Relaxed point defects in NaTaO3 (Pnma)

Each is one defect in a periodic cell, named by the atoms that it adds and removes. Nearby atoms may have rearranged, and its site needn't be the most stable one. Unless it was free, the lattice is the bulk crystal's, which may come from another functional.

One Ta vacancy (Na16O48Ta15, charge -5), loosely relaxed in r2SCAN:
79
Lattice="0 0 10.9095 -5.5218 -7.7705 5.4547 5.5218 -7.7705 5.4547" pbc="T T T"
Na -0.143 -1.654 2.594
O 1.148 -3.586 3.861
O -1.601 -3.615 4.326
O -0.1 -5.823 5.083
Na -2.93 -5.884 5.369
Na 3.459 -6.323 5.475
Ta 0.001 -3.882 5.46
Ta -0.003 -0.005 5.455
O 0.094 -1.946 5.88
O 1.632 -7.512 6.552
O 1.599 -4.157 6.591
O -3.775 -7.405 6.696
O -1.153 -4.185 7.045
O -1.054 -7.53 7.11
O 4.331 -7.405 7.265
O -2.703 -9.736 7.743
O 2.9 -9.727 7.79
Ta -2.764 -7.758 8.148
Na -0.189 -9.666 8.227
Ta 2.802 -7.748 8.165
Na 0.166 -5.837 8.177
Ta -2.759 -3.887 8.178
Ta 2.755 -3.888 8.178
Na -0.296 -1.837 8.526
O 2.563 -5.804 8.625
O -2.801 -5.813 8.656
O 1.215 -11.245 9.336
O -4.353 -8.083 9.349
O 1.143 -8.101 9.332
O 1.17 -3.562 9.315
O -1.605 -11.254 9.745
O -1.599 -3.583 9.742
O -1.59 -8.132 9.799
O 3.893 -8.088 9.841
O -0.002 -13.428 10.415
O -0.122 -5.86 10.446
Na 2.506 -9.696 10.839
Ta -0.024 -11.686 10.88
Na -2.92 -9.683 10.875
Ta 0.001 -7.773 10.909
Na 2.908 -5.872 10.934
Ta 0.017 -3.857 10.941
Na -2.507 -5.845 10.976
O 0.129 -9.689 11.371
O 0.026 -2.116 11.394
O -3.893 -7.453 11.977
O 1.591 -7.42 12.022
O 1.598 -11.965 12.082
O 1.607 -4.298 12.077
O -1.168 -11.987 12.504
O 4.358 -7.463 12.478
O -1.14 -7.446 12.487
O -1.209 -4.297 12.482
O -2.562 -9.739 13.189
O 2.803 -9.735 13.16
Na 0.299 -13.701 13.323
Na -0.166 -9.706 13.639
Ta -2.808 -7.799 13.644
Na 0.189 -5.882 13.591
Ta 2.76 -3.89 13.637
Ta 2.768 -7.788 13.671
O -2.894 -5.814 14.016
O 2.712 -5.814 14.081
O -4.322 -8.13 14.563
O 1.054 -8.016 14.708
O 1.16 -11.359 14.777
O 3.761 -8.166 15.135
O -1.599 -11.381 15.226
O -1.631 -8.029 15.264
O -0.097 -13.598 15.939
Na -3.431 -9.242 16.339
Ta -0.008 -11.662 16.353
Na 2.834 -9.691 16.425
Ta -0.002 -7.77 16.361
O 0.103 -9.719 16.733
O 1.601 -11.923 17.491
O -1.145 -11.961 17.959
Ta 2.759 -11.655 19.089
Na 0.152 -13.867 19.203

One Ta vacancy (Na16O48Ta15, charge -4, atomic moments summing to 0.9 μB), loosely relaxed in r2SCAN:
79
Lattice="0 0 10.9095 -5.5218 -7.7705 5.4547 5.5218 -7.7705 5.4547" pbc="T T T"
Na -0.139 -1.664 2.591
O 1.151 -3.588 3.861
O -1.598 -3.623 4.322
O -0.096 -5.825 5.086
Na -2.934 -5.897 5.364
Na 3.416 -6.28 5.477
Ta 0.002 -3.884 5.459
Ta -0.004 -0.006 5.455
O 0.088 -1.947 5.872
O 1.618 -7.515 6.565
O 1.601 -4.158 6.591
O -3.806 -7.43 6.695
O -1.156 -4.18 7.045
O -1.082 -7.526 7.102
O 4.324 -7.401 7.248
O -2.7 -9.734 7.756
O 2.894 -9.726 7.802
Ta 2.759 -11.655 8.181
Na -0.183 -9.676 8.215
Ta -2.765 -7.758 8.164
Ta 2.809 -7.742 8.166
Na 0.167 -5.832 8.157
Ta -2.758 -3.888 8.177
Ta 2.757 -3.888 8.177
Na -0.272 -1.844 8.482
O -2.798 -5.819 8.647
O 2.566 -5.802 8.628
O 1.207 -11.261 9.342
O -4.352 -8.08 9.347
O 1.137 -8.098 9.339
O 1.167 -3.565 9.316
O -1.599 -3.584 9.739
O -1.597 -11.279 9.751
O -1.595 -8.138 9.797
O 3.893 -8.079 9.84
O 0.009 -13.444 10.439
O -0.122 -5.857 10.444
Na 2.538 -9.71 10.836
Ta -0.018 -11.677 10.895
Na -2.939 -9.698 10.876
Ta 0.003 -7.774 10.911
Na 2.932 -5.851 10.941
Ta 0.014 -3.872 10.921
Na -2.541 -5.831 10.979
O 0.13 -9.691 11.37
O 0.01 -2.099 11.364
O -3.894 -7.463 11.98
O 1.595 -7.41 12.027
O 1.6 -11.966 12.08
O 1.599 -4.269 12.07
O -1.165 -11.981 12.502
O 4.357 -7.468 12.481
O -1.132 -7.447 12.481
O -1.197 -4.275 12.476
O -2.566 -9.741 13.19
O 2.799 -9.73 13.167
Na 0.273 -13.688 13.362
Ta -2.812 -7.805 13.642
Na 0.184 -5.872 13.602
Ta 2.76 -3.889 13.637
Na -0.166 -9.714 13.658
Ta 2.77 -7.792 13.663
O -2.884 -5.815 14.002
O 2.708 -5.816 14.067
O -4.316 -8.128 14.583
O 1.074 -8.019 14.714
O 1.163 -11.367 14.777
O 3.783 -8.145 15.14
O -1.598 -11.384 15.224
O -1.619 -8.027 15.254
O -0.088 -13.599 15.948
Na -3.391 -9.284 16.335
Ta -0.007 -11.661 16.355
Na 2.833 -9.686 16.428
Ta -0.003 -7.771 16.36
O 0.098 -9.718 16.731
O 1.602 -11.914 17.496
O -1.147 -11.958 17.96
Na 0.146 -13.854 19.202

One interstitial O atom (Na16O49Ta16, charge -2), loosely relaxed in r2SCAN:
81
Lattice="0 0 10.9095 -5.5218 -7.7705 5.4547 5.5218 -7.7705 5.4547" pbc="T T T"
Na -0.055 -1.858 2.575
Ta -2.734 -3.896 2.757
O 1.124 -3.547 3.876
O -1.624 -3.599 4.364
O -0.024 -5.835 5.033
Na 2.717 -5.843 5.373
Na -2.461 -5.851 5.51
Ta 0.014 -3.884 5.453
Ta 0.002 -0.03 5.473
O 0.053 -1.95 5.923
O 1.584 -7.49 6.618
O 1.587 -4.179 6.612
O -3.952 -8.029 6.658
O -1.196 -7.409 7.008
O -1.2 -4.263 7.006
O 4.348 -7.471 7.057
O 2.818 -9.718 7.829
O -2.439 -9.72 7.998
Ta -2.772 -7.791 8.141
Ta -2.728 -11.655 8.239
Ta 2.761 -7.77 8.19
Ta 2.762 -3.907 8.193
Na -0.091 -9.795 8.317
Na 0.1 -5.838 8.296
Na -0.084 -1.891 8.323
O -3.049 -5.829 8.377
O 2.675 -5.838 8.615
O 1.154 -8.045 9.307
O 1.149 -3.639 9.304
O 1.158 -11.492 9.354
O -4.342 -8.081 9.392
O 3.936 -8.055 9.774
O -1.618 -7.757 9.778
O -1.623 -3.897 9.795
O -1.712 -11.469 9.854
O -0.68 -13.613 9.975
O 0.151 -5.839 10.74
Ta 0.008 -15.258 10.89
Ta -0.005 -11.95 10.885
Na -2.757 -9.68 10.877
Ta -0.005 -7.853 10.92
Na -2.634 -5.836 10.851
Ta -0.002 -3.819 10.922
Na 2.609 -9.707 10.953
Na 2.736 -5.842 11.034
O -0.173 -9.75 11.066
O -0.147 -1.926 11.082
O 0.911 -13.596 11.546
O 1.541 -11.373 12.146
O 1.603 -7.812 12.073
O -3.931 -7.488 12.097
O 1.623 -3.888 12.062
O -1.181 -11.974 12.515
O -1.152 -7.554 12.537
O 4.343 -7.446 12.504
O -1.142 -4.118 12.547
O -2.71 -9.726 13.286
O 3.114 -9.72 13.433
Na -0.027 -9.819 13.459
Ta 2.747 -11.655 13.595
Na 0.108 -5.84 13.562
Na 0.1 -13.617 13.694
Ta -2.735 -7.784 13.664
Ta 2.801 -7.796 13.694
O 2.458 -5.839 13.864
O -2.742 -5.837 14.025
O 1.135 -8.128 14.793
O -4.366 -7.949 14.799
O 1.192 -11.331 14.867
O -1.596 -11.384 15.242
O -1.615 -8.071 15.265
O 3.819 -7.999 15.299
O -0.047 -13.6 16.019
Na 2.761 -9.78 16.326
Ta 0.003 -11.654 16.38
Na -2.909 -9.74 16.409
Ta 0.015 -7.805 16.364
O 0.047 -9.716 16.842
O 1.596 -11.952 17.554
O -1.17 -11.977 17.975
Na 0.257 -13.609 18.885

One interstitial Ta atom (Na16O48Ta17, charge +5), loosely relaxed in r2SCAN:
81
Lattice="0 0 10.9095 -5.5218 -7.7705 5.4547 5.5218 -7.7705 5.4547" pbc="T T T"
Na -0.156 -1.949 2.713
O 1.146 -3.638 3.85
O -1.665 -3.287 4.553
O -0.167 -5.878 5.021
Ta 0.214 -4.101 5.415
Ta -5.512 -7.778 5.484
Na -2.718 -5.808 5.46
Na 2.99 -5.821 5.46
O 0.299 -1.944 5.943
O -3.923 -7.486 6.629
O 1.634 -7.403 6.566
O 1.615 -4.322 6.623
O -1.157 -3.783 6.968
O 4.399 -7.698 7.123
O -1.123 -7.517 7.051
O -2.67 -9.72 7.796
O 2.627 -9.72 7.874
Ta 2.716 -7.73 8.086
Na -0.246 -9.724 8.233
Ta -2.72 -7.797 8.155
Na 0.101 -5.816 8.292
O -2.749 -5.816 8.53
Na 0.172 -1.942 8.482
O 2.933 -5.851 8.566
O 1.135 -11.629 9.306
O -4.374 -8.028 9.309
O 1.131 -7.813 9.3
O 1.184 -3.822 9.353
O -1.583 -3.585 9.739
O -1.631 -11.428 9.765
O -1.625 -8.024 9.761
Na 1.867 -9.718 9.948
O 3.852 -8.368 10.007
O -0.228 -13.629 10.678
O -0.222 -5.814 10.68
Ta -0.02 -11.698 10.938
Ta -0.024 -7.736 10.933
Ta -5.306 -7.557 10.872
Na 2.802 -5.869 10.907
Na -2.53 -5.831 10.904
Ta 0.018 -3.883 10.943
Na -2.728 -9.722 10.97
O 0.078 -9.724 11.136
O 0.196 -1.95 11.165
Ta 3.94 -9.713 11.494
O 1.558 -11.973 12.096
O 1.559 -7.484 12.095
O -3.908 -7.328 12.078
O 1.606 -4.194 12.078
O 4.365 -7.879 12.423
O -1.175 -11.781 12.525
O -1.174 -7.657 12.522
O -1.123 -3.973 12.576
O 2.726 -9.722 13.035
O -2.888 -9.714 13.347
Na 0.057 -13.602 13.512
Na -0.083 -9.716 13.547
Na 0.06 -5.836 13.51
Ta -2.711 -11.657 13.717
Ta 2.705 -11.719 13.723
Ta -2.708 -7.774 13.719
Ta 2.7 -7.716 13.724
O 2.766 -5.855 13.989
O -2.577 -5.814 14.035
O 1.183 -11.334 14.812
O 1.18 -8.105 14.811
O -4.334 -7.84 14.81
O 3.945 -8.101 15.186
O -1.573 -11.285 15.263
O -1.566 -8.149 15.258
O -0.184 -13.558 15.92
Ta -0.022 -11.59 16.39
Na -2.936 -9.708 16.378
Na 2.688 -9.721 16.384
Ta -0.018 -7.845 16.392
O 0.181 -9.719 16.846
O 1.638 -12.032 17.474
O -1.12 -11.924 17.963
Ta 2.715 -11.71 18.994
Ta -2.719 -11.637 19.065
Na 0.097 -13.621 19.201

One interstitial Ta atom (Na16O48Ta17, charge +4, atomic moments summing to 0.8 μB), loosely relaxed in r2SCAN:
81
Lattice="0 0 10.9095 -5.5218 -7.7705 5.4547 5.5218 -7.7705 5.4547" pbc="T T T"
Ta 0.003 -0.004 0.023
Na -0.139 -1.946 2.694
O 1.139 -3.656 3.836
O -1.686 -3.302 4.494
O -0.166 -5.858 5.064
Na 2.963 -5.837 5.437
Ta 0.216 -4.055 5.436
Na -2.696 -5.817 5.465
O 0.376 -1.952 5.923
O -3.927 -7.484 6.62
O 1.63 -7.411 6.582
O 1.642 -4.324 6.63
O -1.155 -3.814 6.987
O 4.403 -7.696 7.121
O -1.127 -7.525 7.058
O -2.681 -9.722 7.793
O 2.623 -9.714 7.872
Ta 2.73 -7.736 8.104
Na -0.25 -9.716 8.212
Ta -2.734 -7.792 8.157
Na 0.094 -5.82 8.267
O -2.749 -5.817 8.522
Na 0.175 -1.943 8.48
O 2.942 -5.856 8.583
O 1.121 -11.621 9.305
O -4.381 -8.021 9.298
O 1.117 -7.815 9.302
O 1.173 -3.832 9.341
O -1.59 -3.578 9.742
O -1.64 -11.419 9.769
O -1.634 -8.031 9.765
O 3.833 -8.337 9.95
Na 1.871 -9.716 9.962
O -0.247 -13.627 10.669
O -0.244 -5.813 10.67
Ta -0.028 -11.7 10.935
Ta -0.032 -7.732 10.93
Ta -5.312 -7.617 10.894
Na 2.832 -5.866 10.917
Na -2.559 -5.818 10.898
Ta 0.011 -3.886 10.936
Na -2.721 -9.721 10.986
O 0.078 -9.722 11.142
O 0.2 -1.95 11.152
Ta 3.946 -9.707 11.45
O 1.555 -11.986 12.086
O 1.553 -7.468 12.089
O -3.886 -7.331 12.091
O 1.605 -4.199 12.065
O -1.164 -11.781 12.534
O 4.371 -7.847 12.454
O -1.163 -7.657 12.533
O -1.118 -3.97 12.573
O 2.726 -9.721 13.06
O -2.881 -9.716 13.365
Na 0.069 -13.6 13.545
Na 0.07 -5.835 13.547
Na -0.079 -9.716 13.562
Ta -2.786 -3.936 13.566
Ta -2.712 -11.67 13.712
Ta 2.711 -11.711 13.699
Ta -2.714 -7.772 13.706
Ta 2.707 -7.726 13.7
O 2.773 -5.855 13.976
O -2.572 -5.808 14.043
O 1.178 -11.359 14.808
O 1.18 -8.081 14.812
O -4.341 -7.834 14.805
O 3.939 -8.107 15.192
O -1.578 -11.303 15.271
O -1.57 -8.132 15.262
O -0.166 -13.58 15.966
Ta -0.014 -11.613 16.388
Na -2.927 -9.71 16.371
Na 2.661 -9.723 16.384
Ta -0.014 -7.829 16.389
O 0.17 -9.719 16.823
O 1.638 -12.005 17.492
O -1.121 -11.918 17.97
Ta -2.729 -11.645 19.064
Na 0.095 -13.615 19.188

O in place of one Na atom (Na15O49Ta16, charge +1), loosely relaxed in r2SCAN:
80
Lattice="0 0 10.9095 -5.5218 -7.7705 5.4547 5.5218 -7.7705 5.4547" pbc="T T T"
Na -0.105 -1.937 2.794
O 1.167 -3.62 3.875
O -1.619 -3.653 4.33
O -0.034 -5.827 5.111
Na 2.807 -5.822 5.406
Ta 0 -7.773 5.468
Na -2.614 -5.822 5.47
Ta -0.004 -3.881 5.472
O 0.019 -1.944 5.8
O -3.903 -7.591 6.571
O 1.626 -7.562 6.605
O 1.632 -4.097 6.597
O -1.155 -7.509 7.049
O 4.343 -7.021 7.006
O -1.155 -4.147 7.052
O 2.997 -9.66 7.797
O -2.62 -9.709 7.881
Na -0.212 -9.693 8.138
Na -0.216 -1.956 8.141
Ta -2.757 -11.645 8.185
Ta -2.795 -7.75 8.185
Na -0.018 -5.824 8.225
Ta 2.643 -7.755 8.274
Ta 2.64 -3.887 8.27
O -2.794 -5.828 8.544
O 2.444 -5.83 8.627
O 1.171 -11.267 9.276
O 1.15 -8.169 9.349
O 1.135 -3.5 9.337
O -4.316 -8.101 9.36
O 3.949 -7.958 9.728
O -1.606 -11.482 9.828
O -1.574 -7.984 9.78
O -1.589 -3.673 9.793
O 0.152 -13.6 10.388
O 0.012 -5.83 10.587
Ta 0.102 -11.668 10.783
Na -2.892 -9.725 10.876
Ta -5.503 -7.762 10.893
Na -2.67 -5.825 10.909
Na 2.721 -9.697 10.964
Ta -0.03 -7.791 10.953
Na 2.901 -5.82 10.99
Ta -0.033 -3.862 10.952
O -0.051 -9.769 11.332
O -0.054 -1.891 11.335
O 1.626 -11.837 12.016
O 1.622 -7.599 12.037
O 1.63 -4.05 12.025
O -3.885 -7.589 12.06
O -1.176 -12.411 12.467
O -1.118 -7.464 12.535
O 4.376 -7.53 12.499
O -1.115 -4.203 12.54
O -0.547 -13.599 13.061
O -2.524 -9.773 13.255
O 2.898 -9.717 13.336
Ta 2.722 -11.678 13.64
Ta -2.713 -7.78 13.615
Ta 2.771 -7.78 13.641
Ta -2.713 -3.86 13.609
Na -0.107 -9.7 13.702
Na 0.191 -5.833 13.669
O 2.641 -5.827 13.933
O -2.891 -5.831 13.972
O -4.34 -8.168 14.74
O 1.195 -11.326 14.806
O 1.176 -8.037 14.792
O -1.59 -11.476 15.198
O -1.606 -8.006 15.231
O 3.929 -7.947 15.27
O 0.028 -13.601 16.133
Ta -5.417 -7.756 16.242
Ta 0.013 -11.668 16.349
Na 2.626 -9.696 16.322
Na -2.804 -9.728 16.414
O 0.02 -9.71 16.709
O 1.647 -11.838 17.502
O -1.143 -11.896 17.959
Na 0.177 -13.594 18.938

O in place of one Na atom (Na15O49Ta16, charge +3), loosely relaxed in r2SCAN:
80
Lattice="0 0 10.9095 -5.5218 -7.7705 5.4547 5.5218 -7.7705 5.4547" pbc="T T T"
Ta 2.752 -3.905 2.744
Na -0.171 -1.976 2.711
O 1.203 -3.556 3.911
O -1.56 -3.616 4.261
O -0.07 -5.854 4.975
Na -2.655 -5.779 5.449
Ta 0.012 -3.972 5.448
Ta -5.491 -7.755 5.492
Na 2.945 -5.844 5.501
Ta -0.112 -0.158 5.671
O 0.123 -1.975 5.875
O -3.88 -7.503 6.576
O 1.589 -7.487 6.589
O 1.556 -4.231 6.62
O 4.322 -7.647 7.026
O -1.108 -7.433 7.019
O -1.19 -4.16 6.966
O 2.726 -9.731 7.835
O -2.73 -9.667 7.853
Ta -2.614 -7.724 8.07
Ta 2.768 -7.776 8.225
Na 0.142 -5.787 8.209
Ta 2.771 -3.918 8.194
Na -0.103 -9.734 8.308
Na -0.125 -2.014 8.318
O -2.69 -5.791 8.544
O 2.719 -5.852 8.565
O -4.568 -7.597 9.227
O 1.134 -7.997 9.322
O 1.187 -11.45 9.353
O 1.186 -3.697 9.35
O -1.521 -11.416 9.667
O -1.548 -3.567 9.713
O 3.915 -8.126 9.809
O -1.661 -8.032 9.759
O -0.09 -13.609 10.576
O -0.126 -5.834 10.585
Ta 0.015 -11.693 10.948
Na -2.745 -9.811 10.948
Na 2.57 -9.788 10.88
Ta -0.01 -7.777 10.921
Na -2.628 -5.855 10.939
Ta -0.002 -3.886 10.909
Na 2.82 -5.816 10.967
O 0.067 -9.719 11.218
O 0.119 -1.941 11.238
O -3.981 -7.492 12.027
O 1.599 -11.87 12.065
O 1.548 -7.515 12.086
O 1.543 -4.152 12.094
O -1.254 -11.833 12.404
O -1.233 -4.097 12.436
O -1.206 -7.575 12.483
O 4.316 -7.344 12.496
O 2.915 -9.684 13.224
O -2.787 -9.731 13.297
Na 0.106 -5.81 13.527
Ta 2.753 -11.64 13.647
Na -0.175 -9.738 13.606
Ta -2.764 -7.791 13.678
Ta 2.717 -7.788 13.697
O -2.796 -5.847 13.991
O 2.598 -5.831 14.042
O 0.405 -14.074 14.45
O 1.222 -11.314 14.848
O 1.158 -8.162 14.79
O -4.384 -8.007 14.769
O -1.55 -11.352 15.172
O -1.592 -8.082 15.226
O 3.936 -8.011 15.198
O -0.068 -13.683 15.707
Ta 0.062 -7.731 16.325
Ta 0.004 -11.482 16.384
Na -2.92 -9.73 16.354
Na 2.737 -9.686 16.387
O 0.045 -9.685 16.849
O 1.507 -12.014 17.524
O -1.246 -12.027 17.815
Na 0.131 -13.542 19.128
Ta 2.743 -11.67 19.099

O in place of one Na atom (Na15O49Ta16, charge -1), loosely relaxed in r2SCAN:
80
Lattice="0 0 10.9095 -5.5218 -7.7705 5.4547 5.5218 -7.7705 5.4547" pbc="T T T"
Na -0.127 -1.981 2.721
O 1.191 -3.651 3.862
O -1.589 -3.581 4.265
O -0.112 -5.826 5.035
Na 2.892 -5.829 5.409
Ta -0.008 -3.888 5.414
Na -2.61 -5.828 5.456
O 0.122 -1.944 5.785
O -3.908 -7.493 6.547
O 1.571 -7.477 6.595
O 1.583 -4.179 6.583
O -1.171 -7.51 6.996
O 4.331 -7.528 6.979
O -1.163 -4.14 7.006
O 2.816 -9.723 7.745
O -2.726 -9.688 7.764
Ta -2.81 -7.754 8.138
Ta 2.784 -7.756 8.141
Na 0.11 -5.828 8.124
Na -0.156 -9.689 8.172
Na -0.156 -1.964 8.165
O 2.643 -5.83 8.517
O -2.806 -5.828 8.558
O 1.166 -11.372 9.296
O 1.22 -8.071 9.339
O 1.213 -3.595 9.332
O -4.267 -8.214 9.357
O 3.972 -8.067 9.712
O -1.545 -8.043 9.703
O -1.558 -3.611 9.717
O -1.601 -11.355 9.77
O -0.093 -13.597 10.461
O -0.023 -5.828 10.512
Na -2.909 -9.716 10.824
Na 2.592 -5.821 10.803
Ta -0.011 -15.521 10.901
Ta -0.012 -11.676 10.903
Na 2.599 -9.71 10.853
Ta -5.5 -7.8 10.853
Ta -0.009 -7.792 10.877
Na -2.585 -5.831 10.895
Ta -0.012 -3.865 10.877
O 0.1 -9.718 11.277
O 0.098 -1.937 11.274
O 1.626 -11.927 11.993
O 1.601 -7.495 12.05
O -3.939 -7.426 12.019
O 1.61 -4.151 12.042
O -1.181 -11.899 12.443
O -1.173 -7.491 12.453
O -1.165 -4.17 12.459
O 4.429 -7.754 12.553
O -2.708 -9.706 13.208
O 2.788 -9.736 13.224
Ta -2.744 -11.662 13.583
Ta 2.711 -11.673 13.595
Na -0.124 -9.672 13.632
Ta -2.783 -7.764 13.611
Ta 2.808 -7.797 13.585
Na 0.184 -5.833 13.563
O 2.82 -5.826 13.91
O -2.828 -5.829 14.013
O -4.358 -8.055 14.75
O 1.249 -11.22 14.81
O 1.191 -8 14.775
O -1.559 -11.371 15.176
O -1.583 -8.076 15.168
O 3.925 -8.065 15.217
O 0.306 -13.605 15.401
Ta 0.015 -11.624 16.306
Na -2.921 -9.721 16.305
Na 2.611 -9.706 16.274
Ta -0.001 -7.764 16.328
O -0.658 -13.599 16.549
O 0.116 -9.712 16.692
O 1.591 -12.003 17.469
O -1.087 -11.675 18.012
Na 0.085 -13.596 19.001
Ta -2.714 -11.629 19.041
Ta 2.734 -11.651 19.056

O in place of one Na atom (Na15O49Ta16, charge -3), loosely relaxed in r2SCAN:
80
Lattice="0 0 10.9095 -5.5218 -7.7705 5.4547 5.5218 -7.7705 5.4547" pbc="T T T"
Na -0.335 -2.191 2.648
O 1.184 -3.829 3.879
O -1.581 -3.513 4.278
O -0.272 -5.775 5.279
Na 2.781 -5.86 5.355
Ta -0.061 -7.764 5.518
Ta 5.499 -7.747 5.492
Ta -0.032 -3.788 5.468
Na -2.66 -5.907 5.558
O 0.245 -1.908 5.797
O 1.604 -4.185 6.613
O -3.991 -7.488 6.651
O 1.518 -7.41 6.676
O 4.232 -7.461 6.934
O -1.238 -7.746 7.012
O -1.123 -3.776 7.074
O -2.718 -9.717 7.822
O 2.801 -9.696 7.756
Ta -2.762 -11.589 8.138
Na -0.247 -9.651 8.146
O -2.379 -5.777 8.148
Na -0.003 -5.84 8.058
Na -0.1 -1.842 8.104
Ta 2.753 -7.76 8.18
Ta 2.758 -3.91 8.172
Ta -3.003 -7.703 8.358
O 2.634 -5.803 8.62
O -4.48 -8.744 9.17
O 1.149 -11.295 9.329
O 1.152 -3.544 9.322
O 1.172 -8.069 9.363
O 3.979 -8.027 9.679
O -3.984 -6.613 9.698
O -1.611 -11.369 9.798
O -1.615 -8.09 9.761
O -1.63 -3.606 9.784
O -0.076 -13.582 10.471
O -0.09 -5.815 10.479
Ta -5.329 -7.71 10.637
Ta -0.035 -11.673 10.923
Na -2.898 -9.795 10.883
Na 2.648 -9.662 10.942
Ta -0.037 -7.786 10.904
Na 2.807 -5.905 10.933
Ta -0.025 -3.875 10.864
Na -2.5 -5.749 11.041
O 0.049 -9.697 11.335
O 0.049 -1.933 11.299
O 1.637 -11.89 11.974
O 1.606 -4.157 12.021
O 1.52 -7.456 12.068
O -4.022 -7.475 12.156
O 4.3 -7.752 12.395
O -1.176 -11.888 12.495
O -1.224 -7.414 12.459
O -1.176 -4.159 12.49
O -2.706 -9.695 13.231
O 2.557 -9.701 13.364
Ta 2.719 -11.694 13.601
Ta -2.796 -7.786 13.628
Ta 2.81 -7.762 13.579
Na -0.017 -9.66 13.743
Na 0.114 -5.844 13.719
O 2.922 -5.813 13.869
O -2.843 -5.8 14.075
O 1.178 -11.57 14.8
O -4.321 -8.05 14.85
O 1.188 -7.77 14.828
O -1.616 -11.283 15.223
O -1.566 -8.057 15.16
O 3.965 -8.075 15.169
O -0.453 -13.564 16.277
Ta -0.055 -11.703 16.33
Na 2.591 -9.695 16.275
Na -2.913 -9.618 16.396
O 0.229 -9.707 16.593
O 1.584 -11.975 17.52
O -1.08 -11.688 18.018
Na -0.025 -13.68 18.911
Ta 2.68 -11.666 19.09

O in place of one Na atom (Na15O49Ta16, charge +2, atomic moments summing to 0.9 μB), loosely relaxed in r2SCAN:
80
Lattice="0 0 10.9095 -5.5218 -7.7705 5.4547 5.5218 -7.7705 5.4547" pbc="T T T"
Na -0.106 -1.941 2.784
O 1.165 -3.638 3.874
O -1.621 -3.666 4.333
O -0.037 -5.828 5.127
Na 2.802 -5.821 5.407
Ta -0.002 -7.77 5.468
Na -2.629 -5.822 5.459
Ta -0.007 -3.885 5.469
O 0.019 -1.946 5.781
O -3.906 -7.603 6.574
O 1.629 -7.569 6.603
O 1.635 -4.087 6.598
O 4.353 -7.002 7.019
O -1.154 -7.529 7.053
O -1.149 -4.13 7.06
O 3.004 -9.66 7.801
O -2.621 -9.707 7.903
Na -0.203 -9.687 8.136
Na -0.205 -1.962 8.134
Ta -2.755 -11.644 8.188
Ta -2.796 -7.747 8.185
Na -0.019 -5.832 8.231
Ta 2.628 -7.769 8.28
Ta 2.624 -3.886 8.281
O -2.793 -5.827 8.528
O 2.448 -5.829 8.612
O 1.17 -11.259 9.269
O 1.143 -8.171 9.348
O 1.131 -3.49 9.338
O -4.324 -8.085 9.353
O 3.942 -7.946 9.733
O -1.609 -11.496 9.837
O -1.579 -7.964 9.785
O -1.593 -3.693 9.797
O 0.167 -13.599 10.4
O 0.036 -5.828 10.595
Ta 0.114 -11.662 10.766
Na -2.88 -9.729 10.881
Ta -5.509 -7.771 10.887
Na -2.687 -5.83 10.904
Na 2.721 -9.7 10.965
Ta -0.032 -7.792 10.956
Na 2.881 -5.821 10.979
Ta -0.034 -3.867 10.954
O -0.061 -9.765 11.328
O -0.068 -1.89 11.326
O 1.63 -11.818 12.015
O 1.627 -7.614 12.04
O 1.635 -4.03 12.03
O -3.89 -7.601 12.056
O -1.159 -12.423 12.481
O 4.384 -7.551 12.507
O -1.118 -7.457 12.536
O -1.112 -4.204 12.542
O -0.552 -13.602 13.061
O -2.514 -9.771 13.263
O 2.899 -9.717 13.359
Ta 2.725 -11.68 13.639
Ta -2.709 -7.782 13.61
Ta 2.769 -7.782 13.642
Ta -2.709 -3.865 13.607
Na -0.105 -9.703 13.695
Na 0.181 -5.833 13.67
O 2.657 -5.826 13.911
O -2.9 -5.83 13.96
O -4.342 -8.175 14.734
O 1.187 -11.343 14.798
O 1.172 -8.016 14.788
O -1.595 -11.488 15.204
O -1.608 -7.989 15.234
O 3.923 -7.925 15.279
O 0.009 -13.6 16.146
Ta -5.407 -7.765 16.224
Ta 0.015 -11.66 16.343
Na 2.641 -9.696 16.328
Na -2.798 -9.727 16.413
O 0.022 -9.711 16.691
O 1.646 -11.832 17.497
O -1.132 -11.871 17.967
Na 0.181 -13.597 18.944
